Relaxed structures from a DFT study of interstitial Hf near the interface of monoclinic HfO2(001) on amorphous SiO2

They can include metastable forms and reference structures, such as a clean host or a free molecule. Learned potentials proposed many of the starting structures, and made any amorphous part.

A periodic cell (Hf51O178Si39, charge -1, net moment 1 μB), relaxed in r2SCAN:
268
Lattice="11.4649 0 0 0.1224 11.5557 0 0 0 26.6217" pbc="T T T"
O 0.914 6.733 0.005
O 2.771 8.549 0.033
O 10.511 1.949 0.088
O 7.863 8.904 0.105
O 3.441 11.351 0.09
O 0.703 4.105 0.192
O 6.24 4.214 0.398
O 9.593 5.364 0.453
O 0.544 9.351 0.543
O 2.928 2.352 0.561
O 5.277 7.052 0.663
O 7.496 0.129 0.785
Hf 5.709 11.39 0.772
Hf 3.402 6.729 0.953
Hf 9.921 9.057 1.016
Hf 0.777 2.332 1.251
Hf 7.863 4.461 1.298
Hf 9.199 0.795 1.419
Hf 4.801 3.195 1.447
Hf 2.401 10.128 1.512
Hf 11.483 5.459 1.632
Hf 6.755 7.913 1.591
O 1.197 0.316 1.776
O 8.3 2.625 1.837
O 3.702 4.903 1.803
O 5.827 9.652 1.876
O 10.552 7.356 1.978
O 5.505 1.424 2.425
O 10.152 10.675 2.441
O 7.743 6.169 2.456
O 3.293 8.35 2.513
O 1.016 3.748 2.704
O 1.731 6.304 2.676
O 8.531 8.695 2.706
O 10.804 1.71 2.756
O 3.887 10.967 2.755
O 6.346 4.001 2.885
O 3.633 2.881 3.305
O 1.291 9.746 3.27
O 8.202 0.562 3.351
O 10.335 5.168 3.35
O 5.866 7.538 3.446
Hf 0.239 0.005 3.648
Hf 7.168 2.264 3.725
Hf 2.631 4.636 3.697
Hf 9.473 7.006 3.701
Hf 4.842 9.325 3.724
Hf 3.991 1.047 4.046
Hf 1.777 7.926 4.081
Hf 8.671 10.295 4.099
Hf 10.882 3.335 4.153
Hf 6.327 5.675 4.183
O 1.96 0.802 4.415
O 8.868 3.057 4.51
O 4.348 5.382 4.516
O 11.234 7.598 4.526
O 6.646 10.025 4.452
O 5.881 1.292 5.076
O 8.218 5.931 5.132
O 3.65 8.228 5.133
O 10.561 10.543 5.061
O 1.339 3.627 5.173
O 11.161 1.462 5.346
O 4.368 10.705 5.343
O 6.613 3.766 5.426
O 2.052 6.075 5.37
O 8.953 8.384 5.374
O 1.378 8.953 5.909
O 3.614 2.007 5.951
O 10.51 4.355 5.992
O 8.282 11.263 5.959
O 5.959 6.604 6.065
Hf 1.603 1.738 6.291
Hf 10.87 8.618 6.323
Hf 6.278 10.949 6.295
Hf 8.498 4.047 6.353
Hf 3.931 6.347 6.362
Hf 9.915 0.4 6.702
Hf 5.331 2.738 6.733
Hf 3.111 9.64 6.724
Hf 0.784 5.043 6.784
Hf 7.711 7.336 6.789
O 2.132 11.424 7.039
O 8.962 2.214 7.129
O 6.716 9.108 7.104
O 4.367 4.524 7.151
O 11.312 6.843 7.216
O 10.891 10.262 7.649
O 6.22 1.033 7.681
O 1.666 3.34 7.748
O 8.584 5.644 7.785
O 4.01 7.951 7.76
O 4.784 10.512 7.934
O 0.106 1.283 7.954
O 7.029 3.617 8.018
O 2.446 5.915 8.031
O 9.355 8.185 8.034
O 8.847 0.073 8.536
O 2.009 9.285 8.504
O 4.298 2.429 8.573
O 11.164 4.7 8.636
O 6.672 7.022 8.697
Hf 7.919 1.857 8.905
Hf 5.671 8.795 8.935
Hf 1.093 11.099 8.868
Hf 3.322 4.199 8.976
Hf 10.236 6.504 9.058
Hf 4.714 0.583 9.287
Hf 0.172 2.882 9.375
Hf 7.105 5.193 9.44
Hf 2.498 7.547 9.441
Hf 9.386 9.818 9.351
O 2.713 0.238 9.668
O 7.396 9.528 9.725
O 9.644 2.432 9.872
O 5.096 4.885 9.868
O 0.533 7.099 9.912
O 11.265 10.109 10.207
O 6.601 0.819 10.265
O 2.031 3.157 10.321
O 8.966 5.377 10.421
O 4.429 7.718 10.393
O 0.462 0.975 10.544
O 7.337 3.277 10.548
O 5.14 10.216 10.517
O 2.823 5.588 10.638
O 9.692 7.906 10.727
O 4.324 1.59 11.087
O 2.113 8.833 11.106
O 8.971 10.933 11.148
O 11.258 3.855 11.271
Hf 2.316 1.19 11.524
O 6.71 6.095 11.528
Hf 9.219 3.609 11.593
Hf 4.706 5.909 11.629
Hf 7.063 10.437 11.605
Hf 0.117 8.241 11.701
Hf 6.137 2.175 11.797
Hf 10.755 11.517 11.825
Hf 3.853 9.453 11.898
Hf 1.56 4.573 12.035
Hf 8.416 7 12.358
O 7.527 8.731 12.367
O 3.03 11.13 12.368
O 5.003 3.83 12.492
O 1.46 6.877 12.577
O 11.017 9.822 12.716
O 9.642 1.638 12.798
O 2.533 2.865 12.849
O 7.213 0.645 12.887
O 4.006 7.712 13.014
O 0.697 0.654 13.139
O 7.608 3.053 13.06
O 9.363 4.909 13.099
O 5.46 10.477 13.102
O 10.479 7.056 13.173
O 3.287 5.389 13.277
Si 3.994 3.064 13.536
O 4.777 1.565 13.617
Si 8.253 1.685 13.649
Si 2.713 6.881 13.595
O 0.49 4.775 13.671
Si 10.594 5.57 13.939
Si 5.026 0.018 14.251
O 8.04 6.879 14.339
O 1.602 9.826 14.27
Si 0.83 11.29 14.457
O 3.861 3.481 15.046
O 10.782 11.036 15.042
O 2.293 7.404 15.077
O 3.928 11.011 15.113
O 8.208 1.655 15.276
O 6.138 0.227 15.396
O 8.935 9.106 15.418
O 10.397 5.381 15.54
Si 1.588 8.796 15.536
O 1.516 0.422 15.705
Si 8.207 7.666 15.716
O 11.494 8.637 15.916
Si 10.307 9.761 15.938
Si 6.888 1.377 16.229
Si 2.881 11.125 16.322
O 6.003 2.743 16.403
O 6.76 7.871 16.392
Si 4.608 3.588 16.457
O 4.764 5.178 16.697
O 2.398 9.605 16.703
O 9.04 6.954 16.945
Si 10.243 5.883 17.065
O 10.096 10.266 17.439
O 3.552 3 17.514
O 3.376 0.343 17.587
O 0.156 6.58 17.555
O 7.189 0.784 17.702
O 4.574 7.704 17.651
Si 6.09 8.302 17.781
Si 4.202 6.137 17.883
O 6.323 9.887 17.893
O 2.624 5.992 18.099
O 9.966 4.738 18.218
Si 3.057 1.736 18.371
O 1.476 1.814 18.656
Si 7.018 11.091 18.724
Si 1.201 6.345 18.758
Si 10.038 10.588 19.005
O 4.998 5.589 19.181
O 6.656 7.642 19.168
O 10.732 0.391 19.27
O 8.456 10.708 19.39
O 3.951 1.77 19.697
Si 10.677 4.394 19.674
O 0.66 5.123 19.662
O 1.313 7.669 19.659
Si 0.336 1.491 19.771
O 10.772 9.409 19.841
O 10.903 2.821 19.928
O 5.917 11.409 19.86
Si 6.121 6.375 20.028
O 7.357 5.409 20.354
O 1.872 10.064 20.437
Si 0.721 8.915 20.472
Si 4.803 0.826 20.683
O 9.803 4.944 20.927
O 1.115 0.92 21.082
O 5.358 6.774 21.414
O 3.659 0.026 21.544
O 5.843 1.759 21.48
Si 2.182 11.231 21.54
Si 8.338 5.019 21.586
O 0.456 8.535 22.029
O 7.886 3.535 22.14
O 5.425 4.208 22.172
Si 6.396 2.935 22.42
Si 5.046 5.723 22.602
O 8.18 6.19 22.718
Si 1.018 3.715 22.949
O 1.696 10.628 22.987
O 3.553 5.614 23.171
Si 0.671 9.4 23.379
O 6.312 2.249 23.899
O 5.871 6.179 23.905
O 10.735 9.937 23.945
Si 7.346 6.785 24.002
O 7.216 8.385 24.155
O 10.229 0.845 24.363
O 11.337 3.202 24.392
O 2.261 3.726 24.38
Si 3.479 4.765 24.574
O 10.448 5.789 24.581
O 1.226 8.429 24.556
O 8.294 10.635 24.577
O 3.745 1.442 24.678
Si 9.846 10.934 24.847
Si 5.111 2.301 24.973
O 4.731 3.874 24.999
Hf 0.756 5.12 25.074
Si 11.178 1.832 25.198
Si 7.291 9.567 25.29
O 7.975 6.242 25.392
O 1.206 1.23 25.672
O 3.008 5.787 25.717
O 5.929 10.307 25.7
Si 9.56 6.372 25.754
Si 2.829 1.183 26.007
O 10.042 7.882 26.006
Si 1.232 8.264 26.166
O 5.458 1.79 26.471
O 10.012 10.86 26.464

A periodic cell (Hf51O178Si39), relaxed in r2SCAN:
268
Lattice="11.4649 0 0 0.1224 11.5557 0 0 0 26.6217" pbc="T T T"
O 0.343 4.138 0.017
O 2.89 8.461 0.003
O 10.311 1.88 0.112
O 1.181 6.649 0.127
O 7.895 8.875 0.079
O 6.097 4.082 0.338
O 9.582 5.371 0.518
O 0.64 9.274 0.498
O 2.694 2.886 0.618
O 5.47 7.066 0.559
O 7.382 0.268 0.666
Hf 3.598 6.609 0.758
Hf 9.999 9.053 0.994
Hf 0.74 2.319 1.103
Hf 5.569 11.538 1.078
O 1.579 0.406 1.313
Hf 7.706 4.459 1.253
Hf 9.063 0.793 1.403
Hf 4.606 3.12 1.454
Hf 2.483 9.991 1.477
Hf 0.094 5.587 1.58
Hf 6.812 7.944 1.632
O 8.33 2.695 1.876
O 3.733 5.009 1.944
O 5.884 9.674 1.901
O 10.635 7.381 1.991
O 7.74 6.179 2.442
O 10.18 10.7 2.391
O 5.626 1.47 2.508
O 0.889 3.818 2.534
O 3.294 8.344 2.541
O 10.952 1.679 2.706
O 8.603 8.688 2.695
O 3.957 10.948 2.72
O 1.617 6.292 2.829
O 6.357 4.041 2.884
O 10.295 5.123 3.231
O 1.29 9.799 3.185
O 8.185 0.561 3.335
O 3.587 2.883 3.329
O 5.857 7.534 3.443
Hf 2.624 4.67 3.709
Hf 9.484 6.978 3.695
Hf 4.851 9.307 3.747
Hf 0.311 11.537 3.686
Hf 7.177 2.324 3.756
Hf 3.971 1.052 4.039
Hf 10.897 3.354 4.134
Hf 1.775 7.947 4.091
Hf 8.66 10.296 4.104
Hf 6.316 5.683 4.184
O 1.942 0.77 4.358
O 8.916 3.025 4.54
O 11.223 7.596 4.538
O 6.66 10.012 4.466
O 4.335 5.364 4.559
O 10.563 10.566 5.038
O 5.875 1.305 5.09
O 1.323 3.625 5.104
O 8.224 5.936 5.115
O 3.643 8.234 5.15
O 11.163 1.46 5.333
O 4.369 10.711 5.332
O 6.637 3.766 5.425
O 2.061 6.093 5.409
O 8.957 8.395 5.372
O 3.599 2.008 5.932
O 10.526 4.399 5.945
O 1.363 9.007 5.876
O 8.289 11.277 5.949
O 5.964 6.615 6.065
Hf 1.599 1.739 6.284
Hf 10.865 8.614 6.339
Hf 6.275 10.967 6.302
Hf 8.515 4.06 6.359
Hf 3.936 6.349 6.391
Hf 9.905 0.424 6.722
Hf 5.328 2.738 6.736
Hf 3.108 9.649 6.731
Hf 0.789 5.061 6.785
Hf 7.71 7.35 6.792
O 2.134 11.44 7.029
O 6.723 9.126 7.109
O 8.989 2.241 7.152
O 4.384 4.528 7.164
O 11.334 6.861 7.229
O 10.883 10.278 7.635
O 6.227 1.042 7.685
O 1.664 3.346 7.712
O 8.59 5.658 7.773
O 4.009 7.965 7.771
O 0.109 1.291 7.95
O 4.782 10.525 7.927
O 7.033 3.625 8.016
O 2.456 5.915 8.046
O 9.363 8.192 8.036
O 8.841 0.087 8.535
O 1.993 9.288 8.489
O 4.29 2.427 8.559
O 11.161 4.705 8.618
O 6.676 7.034 8.694
Hf 7.918 1.876 8.922
Hf 5.675 8.807 8.943
Hf 1.094 11.11 8.871
Hf 3.335 4.207 8.986
Hf 10.238 6.515 9.071
Hf 4.714 0.591 9.296
Hf 0.169 2.894 9.374
Hf 7.109 5.205 9.443
Hf 9.385 9.83 9.357
Hf 2.502 7.558 9.453
O 2.713 0.244 9.668
O 7.398 9.538 9.732
O 9.648 2.437 9.881
O 5.103 4.89 9.875
O 0.537 7.1 9.921
O 11.266 10.125 10.2
O 6.6 0.837 10.271
O 2.031 3.172 10.307
O 8.974 5.379 10.404
O 4.437 7.732 10.396
O 0.467 0.99 10.543
O 5.142 10.231 10.516
O 7.341 3.292 10.552
O 2.836 5.601 10.644
O 9.694 7.918 10.73
O 4.324 1.612 11.084
O 2.118 8.848 11.1
O 8.975 10.952 11.145
O 11.262 3.873 11.262
Hf 2.318 1.206 11.531
O 6.722 6.115 11.532
Hf 9.223 3.626 11.599
Hf 4.715 5.922 11.641
Hf 7.066 10.46 11.61
Hf 0.12 8.255 11.706
Hf 6.137 2.194 11.808
Hf 10.759 11.537 11.829
Hf 3.859 9.468 11.903
Hf 1.564 4.59 12.035
Hf 8.416 7.03 12.384
O 7.532 8.76 12.381
O 3.031 11.143 12.362
O 5.011 3.853 12.501
O 1.469 6.89 12.575
O 11.02 9.839 12.709
O 9.648 1.658 12.799
O 2.542 2.887 12.85
O 7.219 0.666 12.89
O 4.012 7.722 13.014
O 0.704 0.67 13.144
O 7.615 3.073 13.063
O 9.361 4.942 13.095
O 5.461 10.504 13.098
O 10.488 7.08 13.176
O 3.291 5.401 13.284
O 4.782 1.591 13.62
Si 3.997 3.094 13.55
Si 2.718 6.894 13.599
Si 8.26 1.704 13.653
O 0.488 4.788 13.661
Si 10.599 5.591 13.935
Si 5.033 0.041 14.254
O 1.605 9.84 14.271
O 8.066 6.93 14.366
Si 0.835 11.306 14.464
O 10.783 11.047 15.036
O 3.872 3.51 15.063
O 2.295 7.418 15.077
O 3.929 11.037 15.107
O 8.216 1.674 15.278
O 6.147 0.241 15.396
O 10.411 5.4 15.534
Si 1.596 8.811 15.539
O 8.936 9.135 15.531
O 1.519 0.431 15.719
Si 8.218 7.678 15.768
O 11.504 8.657 15.929
Si 10.332 9.795 15.977
Si 6.898 1.389 16.231
Si 2.892 11.137 16.325
O 6.006 2.746 16.418
O 6.767 7.846 16.442
Si 4.615 3.595 16.48
O 4.801 5.175 16.75
O 2.415 9.615 16.702
O 9.038 6.926 16.98
Si 10.258 5.876 17.065
O 3.551 2.999 17.53
O 10.212 10.355 17.473
O 3.405 0.342 17.591
O 0.147 6.605 17.566
O 4.556 7.728 17.634
O 7.213 0.797 17.702
Si 6.066 8.33 17.797
Si 4.196 6.162 17.89
O 6.325 9.915 17.857
O 2.613 5.997 18.045
O 10.028 4.693 18.192
Si 3.089 1.725 18.39
O 1.512 1.761 18.713
Si 1.219 6.377 18.742
Si 7.039 11.092 18.706
Si 10.068 10.598 19.047
O 4.931 5.671 19.244
O 6.573 7.732 19.236
O 10.753 0.385 19.428
O 8.473 10.699 19.371
O 1.37 7.716 19.616
O 4.006 1.771 19.708
Si 10.727 4.405 19.659
O 0.692 5.169 19.68
Si 0.378 1.496 19.846
O 10.756 9.376 19.866
O 5.95 11.395 19.858
O 10.992 2.854 19.996
Si 6.077 6.437 20.076
O 7.348 5.481 20.296
O 1.805 10.146 20.417
Si 0.733 8.921 20.459
Si 4.824 0.786 20.685
O 9.815 4.97 20.875
O 1.176 1.023 21.198
Si 8.338 5.031 21.49
O 5.373 6.76 21.518
O 3.786 11.542 21.518
O 5.845 1.654 21.583
Si 2.18 11.247 21.558
O 7.868 3.54 22.003
O 5.356 4.149 21.992
O 0.544 8.484 22.013
Si 6.392 2.961 22.336
Si 5.01 5.61 22.604
O 8.226 6.155 22.673
O 1.697 10.616 22.993
O 3.507 5.507 23.134
Si 0.742 9.326 23.379
O 6.348 2.502 23.91
O 5.937 5.844 23.909
O 10.788 9.825 23.936
Si 7.348 6.601 23.975
O 7.1 8.183 24.194
O 10.088 0.721 24.305
O 1.558 4.426 24.295
O 4.241 0.633 24.39
O 10.755 3.16 24.425
O 3.841 3.169 24.53
Si 3.128 4.669 24.481
O 8.31 10.413 24.462
O 1.313 8.374 24.556
Si 5.034 2.06 24.707
O 10.715 5.69 24.728
Si 4.43 10.372 24.768
Si 9.834 10.785 24.793
Si 0.147 4.393 25.025
Si 10.901 1.764 25.197
Si 7.326 9.405 25.244
O 8.116 6.079 25.297
O 0.998 1.522 25.594
O 5.963 10.255 25.551
O 3.518 5.505 25.774
Si 9.649 6.292 25.782
O 10.113 7.803 26.007
Si 1.345 8.143 26.151
Hf 2.973 1.16 26.263
O 5.122 1.784 26.321
O 9.977 10.766 26.412
O 3.804 10.824 26.507

A periodic cell (Hf51O178Si39), relaxed in r2SCAN:
268
Lattice="11.4649 0 0 0.1224 11.5557 0 0 0 26.6217" pbc="T T T"
O 0.516 4.056 0.022
O 2.906 8.56 0.025
O 10.456 1.796 0.115
O 7.833 8.891 0.112
O 1.208 6.692 0.153
O 6.07 4.027 0.263
O 3.659 11.226 0.424
O 9.623 5.248 0.519
O 0.608 9.265 0.526
O 7.451 0.255 0.56
O 5.437 7.025 0.645
O 2.815 2.342 0.686
Hf 3.54 6.681 0.849
Hf 5.7 11.393 0.932
Hf 9.998 8.998 0.992
Hf 0.856 2.165 1.159
Hf 7.69 4.425 1.199
Hf 9.123 0.762 1.394
Hf 4.595 3.144 1.404
Hf 0.131 5.521 1.571
Hf 2.448 10.017 1.58
Hf 6.813 7.909 1.664
O 1.2 0.235 1.753
O 8.291 2.655 1.806
O 3.657 4.917 1.86
O 5.89 9.675 1.947
O 10.637 7.31 1.982
O 5.447 1.397 2.349
O 7.734 6.115 2.41
O 10.118 10.658 2.4
O 0.929 3.718 2.525
O 3.292 8.278 2.56
O 10.829 1.696 2.731
O 8.61 8.622 2.709
O 6.309 3.989 2.82
O 1.632 6.225 2.832
O 3.864 10.875 2.922
O 10.332 5.07 3.217
O 8.092 0.507 3.264
O 3.598 2.841 3.327
O 1.251 9.691 3.295
O 5.872 7.503 3.466
Hf 0.339 11.521 3.64
Hf 7.153 2.277 3.701
Hf 2.612 4.598 3.731
Hf 9.501 6.923 3.695
Hf 4.841 9.276 3.807
Hf 3.953 1.007 4.091
Hf 10.876 3.3 4.13
Hf 1.767 7.886 4.127
Hf 8.66 10.263 4.101
Hf 6.309 5.635 4.176
O 1.926 0.762 4.425
O 8.862 2.991 4.503
O 4.322 5.349 4.525
O 6.655 9.963 4.494
O 11.217 7.522 4.561
O 5.864 1.283 5.04
O 10.544 10.517 5.04
O 1.305 3.591 5.109
O 8.217 5.891 5.094
O 3.64 8.2 5.178
O 11.141 1.435 5.343
O 6.606 3.742 5.394
O 2.06 6.037 5.427
O 8.945 8.352 5.372
O 4.39 10.673 5.418
O 10.499 4.351 5.949
O 1.362 8.924 5.934
O 8.28 11.278 5.921
O 3.59 1.978 5.965
O 5.959 6.571 6.06
Hf 1.573 1.706 6.309
Hf 8.49 4.026 6.347
Hf 10.848 8.592 6.345
Hf 6.284 10.925 6.329
Hf 3.927 6.322 6.4
Hf 9.901 0.386 6.712
Hf 5.319 2.717 6.734
Hf 0.762 5.03 6.793
Hf 7.7 7.319 6.79
Hf 3.098 9.616 6.769
O 8.97 2.209 7.138
O 6.725 9.098 7.13
O 2.123 11.407 7.053
O 4.37 4.5 7.16
O 11.311 6.827 7.238
O 10.878 10.25 7.649
O 6.211 1.021 7.674
O 1.65 3.326 7.725
O 8.574 5.629 7.76
O 4.005 7.929 7.789
O 0.095 1.266 7.961
O 7.018 3.601 8.002
O 9.35 8.17 8.043
O 4.784 10.489 7.975
O 2.445 5.891 8.058
O 8.818 0.054 8.527
O 1.999 9.271 8.53
O 4.291 2.413 8.571
O 11.145 4.682 8.627
O 6.669 7.011 8.695
Hf 7.912 1.85 8.915
Hf 1.084 11.089 8.893
Hf 3.324 4.187 8.995
Hf 5.67 8.784 8.971
Hf 10.23 6.495 9.077
Hf 4.702 0.575 9.308
Hf 0.16 2.873 9.384
Hf 7.098 5.183 9.437
Hf 9.375 9.807 9.371
Hf 2.496 7.531 9.474
O 2.703 0.234 9.684
O 7.39 9.517 9.754
O 9.636 2.418 9.878
O 5.091 4.88 9.877
O 0.526 7.08 9.936
O 11.255 10.105 10.218
O 6.591 0.822 10.272
O 2.023 3.158 10.319
O 8.962 5.357 10.392
O 4.431 7.716 10.413
O 7.329 3.276 10.543
O 5.14 10.216 10.548
O 0.456 0.972 10.556
O 2.827 5.588 10.659
O 9.681 7.903 10.742
O 4.316 1.601 11.096
O 2.113 8.831 11.124
O 8.969 10.942 11.155
O 11.253 3.857 11.268
Hf 2.309 1.201 11.546
O 6.716 6.104 11.535
Hf 9.212 3.616 11.593
Hf 7.057 10.455 11.63
Hf 4.71 5.913 11.651
Hf 0.11 8.244 11.721
Hf 6.128 2.187 11.809
Hf 10.752 11.523 11.849
Hf 3.849 9.463 11.927
Hf 1.553 4.582 12.05
Hf 8.4 7.024 12.396
O 7.516 8.754 12.399
O 3.027 11.142 12.379
O 5.005 3.851 12.502
O 1.457 6.883 12.6
O 11.021 9.828 12.732
O 9.643 1.653 12.803
O 7.214 0.666 12.899
O 2.538 2.886 12.862
O 4.012 7.712 13.027
O 7.61 3.072 13.055
O 9.344 4.942 13.084
O 5.456 10.508 13.128
O 0.705 0.682 13.151
O 10.473 7.076 13.188
O 3.28 5.397 13.298
O 4.779 1.599 13.633
Si 3.994 3.1 13.56
Si 2.713 6.893 13.616
Si 8.256 1.708 13.657
O 0.467 4.777 13.669
Si 10.578 5.583 13.937
Si 5.038 0.056 14.278
O 1.621 9.872 14.293
O 8.043 6.928 14.377
Si 0.852 11.336 14.484
O 3.872 3.531 15.069
O 2.303 7.444 15.091
O 3.941 11.065 15.148
O 10.8 11.079 15.054
O 8.221 1.7 15.282
O 6.156 0.275 15.413
O 10.373 5.388 15.531
O 8.962 9.152 15.458
Si 1.61 8.841 15.557
O 1.533 0.47 15.736
Si 8.228 7.716 15.754
O 11.517 8.686 15.944
Si 10.335 9.812 15.967
Si 6.902 1.434 16.24
O 6.016 2.797 16.406
O 6.797 7.947 16.448
Si 2.898 11.174 16.361
Si 4.623 3.639 16.481
O 4.808 5.221 16.743
O 2.417 9.65 16.727
O 9.063 6.982 16.967
Si 10.258 5.902 17.053
O 3.566 3.045 17.537
O 0.183 6.589 17.516
O 10.149 10.337 17.467
O 3.396 0.388 17.631
O 4.577 7.787 17.615
O 7.205 0.87 17.723
Si 6.072 8.423 17.792
Si 4.233 6.221 17.888
O 6.283 10.015 17.867
O 2.654 6.056 18.072
O 10.008 4.748 18.202
Si 3.1 1.786 18.416
O 1.519 1.837 18.73
Si 1.23 6.398 18.721
Si 7.016 11.172 18.732
Si 10.038 10.636 19.034
O 5 5.75 19.231
O 6.589 7.848 19.233
O 10.747 0.429 19.345
O 8.452 10.762 19.383
O 0.717 5.174 19.645
O 1.31 7.743 19.597
O 4.023 1.859 19.73
Si 10.731 4.453 19.653
Si 0.346 1.543 19.814
O 10.722 9.433 19.886
O 5.946 11.487 19.899
O 10.949 2.892 19.979
Si 6.12 6.546 20.073
O 7.42 5.632 20.296
O 1.778 10.167 20.397
Si 0.698 8.947 20.455
Si 4.814 0.87 20.733
O 9.87 5.06 20.886
O 1.1 1.051 21.182
O 3.592 0.078 21.495
Si 8.384 5.119 21.482
O 5.408 6.853 21.514
Si 2.122 11.286 21.524
O 5.832 1.734 21.653
O 7.899 3.607 21.899
O 5.377 4.239 21.938
O 0.531 8.502 22.011
Si 6.43 3.07 22.314
Si 5.032 5.689 22.574
O 8.264 6.179 22.724
O 1.62 10.663 22.962
O 3.529 5.618 23.111
Si 0.698 9.353 23.378
O 6.501 2.792 23.939
O 5.945 5.847 23.901
O 10.716 9.803 23.919
Si 7.359 6.585 24.023
O 4.527 0.948 24.06
Si 4.578 10.571 24.182
O 10.019 0.696 24.32
O 1.628 4.459 24.274
O 7.089 8.149 24.28
O 10.93 3.057 24.43
Si 3.175 4.819 24.487
O 8.223 10.419 24.498
O 3.945 3.349 24.609
O 1.298 8.431 24.57
Si 5.201 2.301 24.728
O 10.741 5.59 24.77
Si 9.76 10.751 24.795
Si 0.243 4.334 25.046
Si 10.967 1.646 25.179
O 8.109 5.98 25.334
Si 7.221 9.422 25.281
O 1.055 1.216 25.494
Hf 3.066 0.904 25.584
O 5.832 10.25 25.629
O 3.497 5.679 25.774
Si 9.655 6.198 25.798
O 10.046 7.726 26.025
Si 1.377 8.194 26.168
O 5.097 1.732 26.272
O 9.964 10.715 26.409
